Relaxed structures from a DFT study of interstitial H in amorphous In-Ga-Zn oxide (In:Ga:Zn = 1:3:2)

They can include metastable forms and reference structures, such as a clean host or a free molecule. Learned potentials proposed many of the starting structures, and made any amorphous part.

A periodic cell (Ga36HIn12O96Zn24, charge +1), relaxed in r2SCAN:
169
Lattice="12.9295 0 0 0 12.9295 0 0 0 12.9295" pbc="T T T"
O 10.411 4.758 0.004
Ga 4.065 6.572 0.007
Ga 1.124 7.934 0.001
O 1.773 11.49 0.163
O 6.774 1.959 0.484
O 2.027 2.115 0.558
O 0.286 6.402 0.599
Ga 3.829 1.998 0.653
In 11.132 6.551 0.739
O 5.456 7.603 0.655
In 8.538 3.325 0.827
O 4.657 10.501 0.773
O 5.88 5.09 0.875
O 4.214 0.213 0.964
Ga 7.123 6.485 1.171
O 3.117 5.673 1.336
Ga 10.941 9.939 1.456
O 1.543 8.8 1.595
O 7.198 12.209 1.721
O 10.337 12.482 1.691
O 0.241 0.674 1.758
Ga 1.349 10.649 1.762
O 8.291 5.005 2.03
Zn 1.263 5.366 1.979
O 10.724 8.129 2.015
Ga 6.842 1.098 2.095
Ga 4.558 4.801 2.106
O 12.435 10.843 2.104
Ga 1.25 2.119 2.228
O 4.263 3.002 2.157
O 9.198 10.063 2.153
O 8.43 1.939 2.505
H 11.868 4.806 2.477
In 4.989 11.714 2.509
Ga 8.834 11.783 2.532
O 0.407 3.694 2.637
O 7.39 7.672 2.574
O 11.229 5.51 2.692
Ga 11.923 12.683 2.697
O 2.682 11.443 2.841
Ga 9.059 8.352 3.039
Ga 2.183 8.035 3.213
O 3.929 8.45 3.427
O 5.621 0.757 3.468
Zn 5.631 7.662 3.489
Ga 9.211 4.996 3.587
O 5.127 5.692 3.567
O 2.234 1.464 3.731
O 1.47 6.405 3.722
O 11.226 1.224 3.802
Zn 4.062 2.08 3.866
Zn 11.957 3.219 3.93
Ga 9.402 1.564 4.043
Ga 1.884 12.589 4.047
O 9.514 6.745 4.191
O 5.466 10.724 4.247
O 9.049 12.481 4.199
O 10.034 3.515 4.306
O 0.058 12.398 4.341
Zn 11.498 6.521 4.431
O 1.589 9.368 4.352
O 8.92 9.321 4.669
In 3.596 9.973 4.924
In 5.82 4.679 5.144
Zn 6.99 9.857 5.12
O 7.907 4.874 5.209
Zn 6.269 1.194 5.339
O 6.44 7.947 5.304
O 8.11 1.799 5.384
O 4.994 2.806 5.401
O 12.507 5.16 5.432
Ga 12.133 0.665 5.54
Ga 1.374 5.715 5.466
Zn 8.043 6.916 5.535
O 2.791 11.96 5.54
O 12.455 2.554 5.717
O 11.654 8.012 5.738
Zn 0.387 9.023 5.706
Ga 9.421 11.77 5.895
O 2.344 4.293 6.084
Ga 10.021 8.845 6.073
Ga 8.421 3.37 6.25
O 10.567 0.221 6.397
O 7.715 11.193 6.377
O 1.203 7.162 6.724
O 3.809 8.887 6.663
O 10.488 10.476 6.725
In 1.339 2.544 6.832
Ga 11.662 3.979 6.764
Zn 5.214 7.616 6.839
O 0.579 0.509 6.896
O 5.176 5.583 6.86
Ga 1.565 11.874 6.935
O 5.916 0.535 7.146
O 9.013 7.671 7.061
O 0.533 10.374 7.081
Zn 3.973 3.918 7.188
O 9.975 3.1 7.258
O 10.813 5.493 7.446
Zn 4.026 0.445 7.686
O 7.223 3.506 7.659
In 12.274 6.868 7.664
O 3.098 2.177 7.83
Zn 2.479 8.226 7.849
Ga 7.028 12.089 7.797
Zn 9.941 1.256 7.89
O 0.023 3.601 8.13
O 2.792 12.021 8.289
Zn 6.383 5.17 8.438
O 6.312 7.707 8.43
In 11.838 10.489 8.4
O 8.529 12.87 8.525
Zn 6.306 2.068 8.604
Zn 9.566 4.621 8.584
Ga 8.14 7.585 8.649
O 11.793 8.448 8.911
O 6.05 11.129 9.032
O 4.803 4.084 9.087
O 3.336 6.985 9.236
O 8.162 5.816 9.299
O 2.282 9.385 9.488
O 4.763 0.926 9.555
O 10.7 0.978 9.653
O 12.817 6.101 9.727
Zn 6.328 9.259 9.665
Ga 0.402 4.332 9.803
Ga 2.083 11.199 9.79
O 0.271 11.552 9.807
Ga 3.652 5.325 9.889
O 8.266 8.825 9.97
O 10.565 10.929 9.95
Ga 9.533 12.418 10.037
In 3.173 2.238 10.102
O 2.227 4.143 10.051
In 12.67 0.827 10.243
Ga 5.057 12.13 10.189
O 7.155 1.837 10.313
O 9.996 3.984 10.342
Ga 3.374 8.345 10.512
Ga 12.125 7.649 10.557
O 1.714 0.928 10.777
Zn 8.768 2.527 10.853
O 12.655 3.075 11.007
O 4.992 9.045 11.039
O 3.495 11.54 10.971
In 8.984 5.659 11.35
Zn 12.002 10.862 11.446
O 4.541 5.568 11.471
O 10.595 7.204 11.53
O 0.109 8.789 11.672
O 8.899 12.625 11.728
Ga 6.138 1.404 11.752
Ga 11.107 3.486 11.805
O 5.88 12.519 11.787
O 4.568 2.506 11.915
O 7.716 4.077 11.925
In 9.065 8.879 11.878
Zn 5.811 4.241 12.026
O 2.773 7.67 12.14
O 12.154 12.801 12.059
O 9.948 2.2 12.524
O 7.343 9.862 12.554
O 10.652 10.02 12.601
Zn 7.472 11.747 12.642
Zn 10.415 0.286 12.829
Zn 1.006 0.418 12.825
O 8.283 7.027 12.757
Ga 5.652 9.231 12.786
Ga 3.589 11.725 12.815

A periodic cell (Ga36HIn12O96Zn24, charge +1), relaxed in HSE06:
169
Lattice="12.9295 0 0 0 12.9295 0 0 0 12.9295" pbc="T T T"
Ga 4.064 6.579 0.02
Ga 1.13 7.927 0.008
O 1.775 11.489 0.165
O 6.771 1.954 0.482
O 2.026 2.098 0.567
O 0.295 6.399 0.609
Ga 3.823 1.989 0.652
In 11.152 6.536 0.74
O 5.455 7.609 0.652
In 8.525 3.322 0.835
O 4.667 10.509 0.769
O 5.882 5.101 0.887
O 4.218 0.206 0.955
Ga 7.125 6.49 1.161
O 3.126 5.674 1.346
Ga 10.94 9.925 1.444
O 1.538 8.797 1.602
O 7.214 12.204 1.717
O 10.336 12.497 1.694
O 0.224 0.681 1.754
Ga 1.343 10.644 1.755
O 8.301 5.001 2.019
Zn 1.271 5.36 1.99
O 10.699 8.116 1.98
Ga 6.845 1.083 2.086
O 4.261 3.004 2.142
Ga 4.561 4.799 2.11
O 12.428 10.836 2.09
Ga 1.244 2.11 2.23
O 9.223 10.069 2.179
O 8.422 1.936 2.501
H 11.885 4.811 2.487
In 4.979 11.708 2.505
Ga 8.845 11.787 2.532
O 0.409 3.684 2.64
O 7.394 7.667 2.566
O 11.245 5.51 2.692
Ga 11.92 12.683 2.694
O 2.67 11.443 2.827
Ga 9.057 8.348 3.034
Ga 2.181 8.035 3.219
O 3.924 8.441 3.434
O 5.624 0.741 3.453
Zn 5.627 7.643 3.495
Ga 9.198 4.994 3.584
O 5.137 5.67 3.574
O 2.24 1.445 3.714
O 1.483 6.404 3.734
O 11.224 1.225 3.807
Zn 4.068 2.067 3.843
Zn 11.952 3.224 3.939
Ga 9.402 1.566 4.032
Ga 1.88 12.577 4.042
O 9.514 6.735 4.183
O 5.449 10.718 4.234
O 9.059 12.478 4.2
O 10.023 3.516 4.292
O 0.053 12.4 4.326
Zn 11.488 6.513 4.445
O 1.593 9.358 4.361
O 8.916 9.297 4.672
In 3.597 9.955 4.926
In 5.821 4.664 5.148
Zn 6.988 9.866 5.117
O 7.898 4.869 5.203
Zn 6.274 1.202 5.335
O 6.444 7.952 5.297
O 8.118 1.802 5.377
O 5.003 2.8 5.373
O 12.504 5.154 5.433
Ga 12.139 0.67 5.529
Ga 1.364 5.718 5.474
Zn 8.048 6.925 5.529
O 2.78 11.931 5.526
O 12.455 2.556 5.726
O 11.651 8.012 5.746
Zn 0.377 9.035 5.708
Ga 9.431 11.772 5.895
O 2.329 4.297 6.097
Ga 10.019 8.843 6.078
Ga 8.427 3.37 6.238
O 10.585 0.211 6.397
O 7.724 11.205 6.375
O 1.192 7.154 6.738
O 3.804 8.867 6.652
O 10.483 10.471 6.728
In 1.337 2.55 6.838
Ga 11.673 3.984 6.775
O 5.19 5.577 6.85
Zn 5.231 7.617 6.834
O 0.606 0.519 6.857
Ga 1.567 11.875 6.926
O 5.919 0.534 7.149
O 9.013 7.669 7.066
O 0.516 10.393 7.078
O 9.977 3.116 7.25
Zn 3.951 3.951 7.208
O 10.842 5.496 7.469
O 7.231 3.498 7.649
Zn 4.023 0.46 7.697
In 12.28 6.878 7.682
O 3.091 2.19 7.836
Ga 7.035 12.093 7.797
Zn 9.96 1.262 7.877
Zn 2.494 8.209 7.859
O 0.033 3.602 8.133
O 2.789 12.023 8.28
Zn 6.386 5.148 8.434
O 6.321 7.737 8.422
In 11.839 10.482 8.4
O 8.525 12.891 8.526
Zn 6.334 2.045 8.595
Zn 9.574 4.631 8.588
Ga 8.137 7.588 8.653
O 11.807 8.45 8.924
O 6.054 11.146 9.035
O 4.788 4.114 9.088
O 8.162 5.822 9.302
O 3.332 6.985 9.263
O 2.296 9.388 9.493
O 4.751 0.93 9.561
O 10.729 0.967 9.63
O 12.818 6.099 9.736
Zn 6.336 9.272 9.668
Ga 0.404 4.332 9.809
Ga 2.085 11.197 9.781
O 0.276 11.552 9.802
Ga 3.645 5.329 9.916
O 10.571 10.945 9.929
O 8.274 8.821 9.975
Ga 9.544 12.433 10.023
In 3.165 2.24 10.098
O 2.227 4.14 10.063
In 12.673 0.817 10.248
Ga 5.052 12.136 10.189
O 7.137 1.857 10.324
O 9.976 3.987 10.349
Ga 3.378 8.351 10.524
Ga 12.12 7.639 10.567
O 1.702 0.952 10.764
Zn 8.739 2.551 10.885
O 12.637 3.088 11.005
O 4.995 9.052 11.043
O 3.491 11.551 10.969
In 8.981 5.658 11.355
Zn 11.975 10.873 11.437
O 4.53 5.565 11.493
O 10.588 7.196 11.535
O 0.104 8.765 11.685
O 8.911 12.63 11.712
Ga 6.124 1.403 11.754
Ga 11.095 3.495 11.801
O 5.888 12.522 11.776
O 4.56 2.501 11.919
O 7.713 4.087 11.945
In 9.056 8.863 11.88
Zn 5.801 4.239 12.048
O 12.147 12.806 12.053
O 2.78 7.679 12.152
O 9.937 2.219 12.535
O 7.349 9.86 12.554
O 10.635 10.008 12.594
Zn 7.481 11.747 12.626
O 8.253 7.026 12.726
Zn 10.409 0.301 12.829
Zn 0.996 0.411 12.832
Ga 5.659 9.233 12.785
Ga 3.587 11.718 12.815
O 10.415 4.772 12.924

A periodic cell (Ga36HIn12O96Zn24, net moment 1 μB), relaxed in r2SCAN:
169
Lattice="12.9295 0 0 0 12.9295 0 0 0 12.9295" pbc="T T T"
Ga 4.039 6.607 0.046
Ga 1.053 7.831 0.066
O 1.787 11.455 0.129
O 6.809 1.911 0.487
O 2.081 2.051 0.541
Ga 3.881 1.974 0.652
O 5.478 7.57 0.677
O 0.353 6.296 0.794
O 4.677 10.472 0.777
In 8.456 3.353 0.881
O 4.256 0.181 0.959
O 6.083 5.001 0.973
Ga 7.201 6.518 1.174
In 11.281 6.176 1.317
O 3.213 5.628 1.372
Ga 11.007 9.781 1.447
O 1.508 8.774 1.619
O 0.293 0.623 1.74
Ga 1.336 10.63 1.729
O 7.247 12.17 1.729
O 10.328 12.55 1.679
O 8.556 5.091 2.018
Ga 6.862 1.045 2.105
Ga 4.67 4.772 2.12
Zn 1.402 5.263 2.11
O 10.776 8.012 2.113
O 12.426 10.82 2.067
Ga 1.32 2.053 2.229
O 4.313 2.976 2.156
O 9.297 10.008 2.176
In 4.978 11.68 2.52
Ga 8.894 11.73 2.506
O 8.381 1.987 2.578
O 7.408 7.684 2.598
O 0.607 3.628 2.709
Ga 11.915 12.703 2.662
O 2.668 11.409 2.811
O 11.223 5.19 3.143
Ga 9.079 8.337 3.122
Ga 2.18 8.05 3.241
O 3.936 8.446 3.446
O 5.635 0.701 3.468
H 6.761 3.381 3.476
Zn 5.638 7.632 3.519
O 5.128 5.677 3.614
O 11.232 1.327 3.723
O 2.29 1.383 3.721
Ga 9.289 5.007 3.699
Zn 11.92 3.404 3.806
O 1.53 6.41 3.787
Zn 4.09 2.031 3.857
Ga 1.863 12.534 4.032
Ga 9.398 1.529 4.091
O 9.111 12.458 4.165
O 9.489 6.802 4.3
O 5.458 10.722 4.268
O 0.021 12.425 4.303
O 1.596 9.373 4.391
O 9.863 3.453 4.584
Zn 11.483 6.509 4.597
O 8.936 9.39 4.706
In 3.606 9.954 4.966
In 5.847 4.579 5.146
Zn 6.994 9.872 5.135
O 7.894 4.937 5.266
O 6.437 7.981 5.322
Zn 6.268 1.155 5.354
O 4.959 2.732 5.434
Ga 12.133 0.781 5.453
O 8.102 1.699 5.459
O 2.78 11.935 5.527
O 12.456 2.679 5.633
Ga 1.462 5.803 5.55
Zn 8.006 6.912 5.63
O 12.594 5.331 5.746
O 11.649 8.065 5.784
Zn 0.414 9.036 5.777
Ga 9.441 11.776 5.876
O 2.392 4.344 6.13
Ga 10.006 8.871 6.128
Ga 8.53 3.35 6.176
O 10.582 0.265 6.324
O 7.711 11.248 6.346
O 3.848 8.914 6.723
O 0.597 0.593 6.792
In 1.352 2.603 6.781
Ga 11.642 3.956 6.835
O 5.184 5.556 6.827
O 1.267 7.268 6.768
Zn 5.205 7.581 6.831
O 10.464 10.509 6.785
Ga 1.556 11.945 6.92
O 8.984 7.72 7.12
O 0.524 10.46 7.079
O 5.915 0.536 7.18
Zn 3.985 3.945 7.247
O 9.989 3.05 7.344
O 10.738 5.469 7.476
O 7.272 3.52 7.608
In 12.285 6.801 7.622
Zn 4.032 0.5 7.72
Ga 7.026 12.075 7.801
Zn 9.947 1.205 7.882
O 3.085 2.216 7.858
Zn 2.494 8.294 7.917
O 0.022 3.517 8.168
O 2.757 12.098 8.297
Zn 6.396 5.183 8.418
O 6.274 7.651 8.441
In 11.854 10.488 8.423
O 8.525 12.844 8.544
Zn 6.409 2.064 8.562
Zn 9.475 4.591 8.595
Ga 8.117 7.6 8.717
O 11.981 8.458 8.832
O 5.986 11.128 8.995
O 4.813 4.139 9.123
O 8.114 5.816 9.322
O 3.3 7.015 9.319
O 2.289 9.452 9.539
O 10.718 0.932 9.643
O 4.79 0.962 9.581
Zn 6.209 9.244 9.615
O 12.801 6.05 9.7
Ga 0.416 4.306 9.809
Ga 2.075 11.274 9.812
O 0.251 11.571 9.845
Ga 3.666 5.356 9.946
O 8.139 8.962 9.917
O 10.546 10.889 9.975
Ga 9.539 12.402 10.048
In 3.191 2.259 10.118
O 2.242 4.159 10.099
In 12.679 0.865 10.25
Ga 5.07 12.155 10.186
O 7.194 1.863 10.305
O 10.02 3.971 10.348
Ga 12.067 7.611 10.489
Ga 3.317 8.379 10.588
O 1.736 0.911 10.754
Zn 8.786 2.564 10.892
O 12.678 3.05 11.028
O 10.338 7.326 10.99
O 3.515 11.574 10.975
O 4.965 9.036 11.083
In 9.052 5.699 11.354
O 4.547 5.57 11.545
Zn 11.94 10.917 11.472
Ga 6.167 1.412 11.73
O 0.044 8.618 11.717
O 8.923 12.659 11.74
Ga 11.137 3.527 11.81
In 9.07 8.885 11.778
O 5.931 12.523 11.766
O 4.615 2.523 11.929
O 7.764 4.097 11.942
Zn 5.862 4.29 12.051
O 12.15 12.842 12.068
O 2.728 7.664 12.203
O 9.963 2.296 12.608
O 7.381 9.859 12.597
O 10.673 9.965 12.611
Zn 7.505 11.742 12.641
O 8.247 7.065 12.702
Zn 1.036 0.397 12.803
Zn 10.421 0.369 12.837
O 10.57 4.939 12.818
Ga 5.7 9.205 12.801
Ga 3.61 11.697 12.821

A periodic cell (Ga36HIn12O96Zn24, net moment 1 μB), relaxed in HSE06:
169
Lattice="12.9295 0 0 0 12.9295 0 0 0 12.9295" pbc="T T T"
Ga 4.05 6.612 0.069
Ga 1.066 7.792 0.092
O 1.788 11.456 0.132
O 6.798 1.901 0.48
O 2.084 2.036 0.55
Ga 3.879 1.965 0.648
O 5.493 7.58 0.668
O 0.381 6.274 0.848
O 4.684 10.478 0.774
O 4.261 0.173 0.949
In 8.409 3.347 0.895
O 6.098 5.009 0.979
Ga 7.211 6.528 1.161
In 11.313 6.162 1.338
O 3.242 5.63 1.397
Ga 11.008 9.766 1.426
O 1.512 8.763 1.631
O 0.273 0.632 1.731
Ga 1.331 10.616 1.719
O 7.271 12.16 1.717
O 10.334 12.555 1.677
O 8.58 5.079 1.998
O 12.423 10.808 2.046
Ga 6.857 1.017 2.089
O 4.324 2.972 2.138
Ga 4.695 4.762 2.129
Zn 1.434 5.244 2.149
O 10.765 8 2.084
Ga 1.321 2.036 2.231
O 9.321 10.008 2.188
In 4.955 11.666 2.522
Ga 8.909 11.727 2.503
O 8.367 1.968 2.57
O 7.42 7.674 2.594
O 0.624 3.608 2.726
Ga 11.916 12.697 2.657
O 2.658 11.401 2.799
O 11.224 5.182 3.148
Ga 9.087 8.331 3.114
Ga 2.185 8.047 3.254
O 5.635 0.669 3.448
H 6.854 3.264 3.446
Zn 5.642 7.605 3.531
O 3.939 8.432 3.462
O 5.168 5.642 3.624
O 11.23 1.321 3.728
O 2.304 1.353 3.699
Ga 9.287 5 3.684
Zn 4.102 2.012 3.827
Zn 11.925 3.4 3.811
O 1.559 6.405 3.812
Ga 1.863 12.516 4.03
Ga 9.397 1.524 4.079
O 9.124 12.448 4.162
O 9.492 6.789 4.289
O 5.441 10.713 4.26
O 0.021 12.425 4.287
O 1.605 9.359 4.408
O 9.848 3.447 4.563
Zn 11.467 6.496 4.622
O 8.934 9.37 4.703
In 3.61 9.932 4.977
Zn 6.996 9.878 5.13
In 5.841 4.567 5.179
O 7.881 4.927 5.246
Zn 6.275 1.161 5.347
O 6.441 7.983 5.321
Ga 12.137 0.782 5.442
O 4.978 2.722 5.389
O 8.115 1.691 5.454
O 2.771 11.902 5.519
O 12.452 2.678 5.643
Ga 1.454 5.808 5.568
Zn 8.012 6.911 5.618
O 12.593 5.327 5.747
O 11.643 8.066 5.797
Zn 0.406 9.047 5.786
Ga 9.451 11.777 5.876
Ga 9.999 8.87 6.131
Ga 8.529 3.351 6.157
O 2.373 4.348 6.154
O 10.599 0.254 6.326
O 7.722 11.255 6.348
O 0.626 0.601 6.749
O 3.838 8.899 6.727
In 1.347 2.605 6.789
Ga 11.651 3.963 6.843
O 5.176 5.558 6.833
O 1.255 7.263 6.787
Zn 5.219 7.588 6.833
O 10.46 10.503 6.788
Ga 1.557 11.944 6.915
O 8.979 7.718 7.12
O 0.503 10.48 7.081
O 5.912 0.533 7.179
O 9.982 3.075 7.33
Zn 3.949 3.991 7.29
O 10.764 5.478 7.487
O 7.254 3.515 7.575
In 12.285 6.818 7.639
Zn 4.027 0.516 7.732
Ga 7.026 12.078 7.797
Zn 9.957 1.222 7.861
O 3.076 2.23 7.867
Zn 2.5 8.281 7.939
O 0.025 3.512 8.17
O 2.747 12.102 8.297
Zn 6.394 5.17 8.422
O 6.277 7.665 8.442
In 11.85 10.483 8.429
Zn 6.444 2.042 8.546
O 8.505 12.882 8.543
Zn 9.493 4.613 8.599
Ga 8.114 7.603 8.719
O 12.005 8.465 8.85
O 5.982 11.142 8.99
O 4.796 4.173 9.138
O 8.109 5.819 9.316
O 3.283 7.018 9.357
O 10.738 0.937 9.612
O 4.777 0.964 9.59
Zn 6.206 9.254 9.613
O 2.291 9.457 9.557
O 12.791 6.041 9.697
Ga 0.415 4.304 9.81
Ga 2.065 11.276 9.81
O 0.244 11.578 9.848
O 8.134 8.972 9.906
O 10.532 10.925 9.947
Ga 3.651 5.363 9.983
Ga 9.537 12.44 10.03
In 3.18 2.26 10.117
O 2.237 4.155 10.11
Ga 5.058 12.156 10.183
In 12.672 0.881 10.254
O 7.176 1.9 10.313
O 10 3.977 10.355
Ga 12.052 7.59 10.498
Ga 3.31 8.387 10.612
O 1.717 0.937 10.742
Zn 8.761 2.594 10.928
O 10.296 7.34 10.913
O 12.655 3.061 11.021
O 3.503 11.589 10.976
O 4.96 9.049 11.086
In 9.055 5.71 11.354
Zn 11.877 10.977 11.462
O 4.535 5.569 11.572
Ga 6.148 1.41 11.718
O 5.94 12.525 11.746
O 8.934 12.691 11.727
Ga 11.129 3.559 11.81
O 0.024 8.53 11.761
In 9.06 8.879 11.759
O 4.606 2.519 11.928
O 7.765 4.12 11.962
Zn 5.855 4.29 12.062
O 12.131 12.877 12.062
O 2.742 7.669 12.229
O 9.957 2.349 12.638
O 7.386 9.865 12.578
O 10.663 9.952 12.592
Zn 7.517 11.749 12.622
O 8.243 7.072 12.683
Zn 1.027 0.395 12.805
O 10.636 5.025 12.759
Ga 5.708 9.214 12.795
Ga 3.605 11.692 12.82
Zn 10.408 0.417 12.851

A periodic cell (Ga36HIn12O96Zn24, charge -1), relaxed in r2SCAN:
169
Lattice="12.9295 0 0 0 12.9295 0 0 0 12.9295" pbc="T T T"
Ga 4.04 6.595 0.017
Ga 1.049 7.821 0.068
O 1.773 11.443 0.133
O 2.03 2.041 0.534
O 6.75 1.957 0.537
O 5.474 7.58 0.634
Ga 3.832 1.998 0.665
O 0.327 6.306 0.808
O 4.679 10.489 0.771
In 8.441 3.359 0.933
O 4.223 0.201 0.96
O 6.061 5.026 1.009
Ga 7.188 6.543 1.156
O 3.188 5.635 1.331
In 11.243 6.183 1.325
Ga 10.98 9.801 1.445
O 1.517 8.767 1.615
Ga 1.335 10.619 1.739
O 7.223 12.201 1.741
O 10.353 12.499 1.676
O 0.303 0.593 1.776
O 8.617 5.127 2.007
Zn 1.39 5.263 2.103
O 10.754 8.031 2.105
O 12.425 10.796 2.084
Ga 6.858 1.095 2.16
Ga 1.311 2.049 2.245
O 4.164 3.022 2.171
Ga 4.635 4.803 2.156
O 9.258 10.017 2.16
O 8.49 1.875 2.497
In 4.984 11.703 2.519
Ga 8.877 11.747 2.5
O 7.393 7.69 2.591
O 0.585 3.626 2.703
Ga 11.922 12.671 2.692
O 2.668 11.41 2.81
Ga 9.061 8.352 3.124
O 11.234 5.218 3.162
Ga 2.194 8.046 3.24
O 3.94 8.507 3.396
O 5.612 0.725 3.487
H 6.529 3.437 3.51
Zn 5.617 7.627 3.525
O 11.251 1.285 3.744
O 2.281 1.385 3.738
Ga 9.289 5.025 3.722
O 4.954 5.759 3.653
Zn 11.913 3.411 3.823
O 1.522 6.413 3.786
Zn 4.084 2.077 3.888
Ga 1.87 12.534 4.035
Ga 9.409 1.516 4.077
O 9.113 12.448 4.166
O 9.488 6.84 4.3
O 5.465 10.751 4.273
O 0.035 12.394 4.332
O 1.6 9.363 4.396
O 9.884 3.422 4.521
Zn 11.492 6.531 4.593
O 8.956 9.433 4.703
In 5.957 4.457 4.898
In 3.617 9.954 4.957
Zn 6.999 9.892 5.14
O 8.001 4.953 5.327
O 6.465 8.011 5.295
Zn 6.25 1.217 5.381
Ga 12.146 0.774 5.465
O 8.111 1.696 5.452
O 2.789 11.925 5.529
O 4.87 2.696 5.55
O 12.483 2.677 5.634
Ga 1.462 5.803 5.551
Zn 7.992 6.898 5.653
O 12.586 5.338 5.764
O 11.655 8.066 5.792
Zn 0.427 9.032 5.792
Ga 9.454 11.749 5.864
O 2.396 4.354 6.133
Ga 10.003 8.86 6.121
Ga 8.582 3.336 6.165
O 10.603 0.225 6.335
O 7.724 11.249 6.369
O 5.355 5.465 6.66
Zn 5.218 7.478 6.749
O 3.868 8.838 6.673
O 0.609 0.593 6.807
In 1.379 2.606 6.779
O 1.258 7.264 6.773
O 10.464 10.49 6.8
Ga 11.674 3.954 6.863
Ga 1.566 11.947 6.922
Zn 4.085 3.883 7.105
O 8.993 7.715 7.124
O 0.529 10.465 7.085
O 5.943 0.558 7.215
O 10.061 3.003 7.294
O 10.742 5.434 7.54
In 12.269 6.794 7.632
Zn 4.047 0.516 7.729
O 7.459 3.488 7.726
Ga 7.04 12.083 7.817
Zn 9.963 1.181 7.88
O 3.076 2.205 7.885
Zn 2.521 8.274 7.896
O 0.06 3.519 8.179
Zn 6.434 5.15 8.327
O 2.776 12.088 8.296
O 6.264 7.655 8.383
In 11.855 10.488 8.427
Zn 6.457 2.054 8.599
Zn 9.4 4.512 8.569
O 8.517 12.87 8.585
Ga 8.102 7.594 8.709
O 11.995 8.46 8.835
O 4.835 4.149 9.03
O 5.984 11.137 9
O 8.1 5.823 9.324
O 3.313 7.002 9.3
O 2.3 9.444 9.514
O 10.74 0.918 9.64
O 4.789 0.96 9.603
Zn 6.176 9.232 9.565
O 12.817 6.056 9.716
Ga 0.443 4.316 9.817
Ga 2.081 11.264 9.806
Ga 3.708 5.337 9.899
O 8.107 8.964 9.902
O 0.256 11.557 9.857
O 10.54 10.89 9.98
In 3.18 2.254 10.109
O 2.268 4.166 10.12
Ga 9.549 12.413 10.073
Ga 5.071 12.156 10.201
In 12.69 0.868 10.256
O 9.989 3.949 10.339
O 7.165 1.878 10.372
Ga 12.064 7.612 10.493
Ga 3.312 8.363 10.571
O 1.74 0.898 10.753
Zn 8.757 2.575 10.953
O 12.679 3.056 11.02
O 10.319 7.348 10.952
O 3.512 11.566 10.981
O 4.956 9.039 11.059
In 9.052 5.707 11.334
O 4.575 5.569 11.511
Zn 11.94 10.918 11.478
O 0.039 8.619 11.724
Ga 6.125 1.419 11.782
Ga 11.133 3.538 11.791
In 9.056 8.898 11.756
O 5.92 12.527 11.789
O 8.93 12.678 11.765
O 4.581 2.539 11.944
O 7.77 4.118 11.993
Zn 5.864 4.292 12.093
O 12.144 12.848 12.075
O 2.718 7.652 12.182
O 9.973 2.32 12.634
O 7.372 9.878 12.581
O 10.663 9.968 12.603
O 8.247 7.076 12.688
Zn 7.502 11.762 12.661
Zn 1.018 0.384 12.826
O 10.61 4.989 12.757
Ga 5.689 9.223 12.777
Ga 3.594 11.707 12.827
Zn 10.425 0.397 12.87
